Relaxed structures: I41/amd Mo2N(001) on I4/mmm SnF4(001)

1 cell of Mo2N(001) on 1 of SnF4(001), with [010] along [100]; the film is strained by −4.5% and −4.5% in the plane and +7.2% along its normal. The learned potential PET-MAD placed the film on the substrate, for up to three pairs of terminations. DFT then relaxed up to 6 Å on each side of the interface, with the rest of the substrate held and the rest of the film rigid, and the same atoms of each slab alone.

The interface (20 F, 12 Mo, 6 N and 5 Sn atoms), relaxed in r2SCAN+rVV10:
43
Lattice="4.0647 0 0 0 4.0647 0 0 0 46.08" pbc="T T F"
F 4.053 0 7.087
F 4.063 2.03 8.95
F 2.028 4.061 8.95
Sn 4.061 4.061 8.964
F 4.061 0.003 10.855
F 2.03 2.034 10.988
F 2.032 0 12.879
F 0 2.032 12.879
Sn 2.032 2.032 12.879
F 0 0 14.782
F 2.032 2.032 14.779
Sn 0 0 16.682
F 2.032 0 16.682
F 0 2.032 16.682
F 0 0 18.582
F 2.032 2.032 18.585
F 2.032 0 20.485
F 0 2.032 20.485
Sn 2.032 2.032 20.485
F 4.031 0.01 22.3
F 2.016 2.029 22.395
Sn 3.868 0.02 24.213
F 1.845 0.016 24.477
F 3.921 2.052 24.477
F 3.862 0.017 26.262
N 3.777 2.051 28.189
Mo 3.787 0.019 28.389
Mo 1.745 2.051 28.519
Mo 1.744 0.018 30.177
Mo 3.779 2.053 30.346
N 3.774 0.021 30.557
N 1.737 0.021 32.368
Mo 1.728 2.053 32.618
Mo 3.766 0.021 32.686
Mo 1.724 0.021 34.544
Mo 3.757 2.054 34.484
N 1.725 2.053 34.758
N 3.756 2.05 36.637
Mo 3.757 0.018 36.781
Mo 1.725 2.049 36.911
Mo 1.726 0.02 38.705
Mo 3.758 2.051 38.687
N 3.758 0.017 39.081

The strained slab of I41/amd Mo2N(001) alone (12 Mo and 6 N atoms), relaxed in r2SCAN+rVV10:
18
Lattice="4.0647 0 0 0 4.0647 0 0 0 25.6" pbc="T T F"
N 3.224 2.095 7.293
Mo 3.226 0.064 7.684
Mo 1.192 2.105 7.705
Mo 1.191 0.067 9.427
Mo 3.223 2.1 9.55
N 3.223 0.068 9.756
N 1.192 0.067 11.617
Mo 1.193 2.1 11.821
Mo 3.224 0.064 11.939
Mo 3.225 2.099 13.709
Mo 1.192 0.066 13.769
N 1.192 2.097 13.983
N 3.224 2.095 15.862
Mo 3.225 0.062 16.005
Mo 1.193 2.094 16.136
Mo 1.194 0.065 17.93
Mo 3.226 2.095 17.912
N 3.226 0.061 18.306
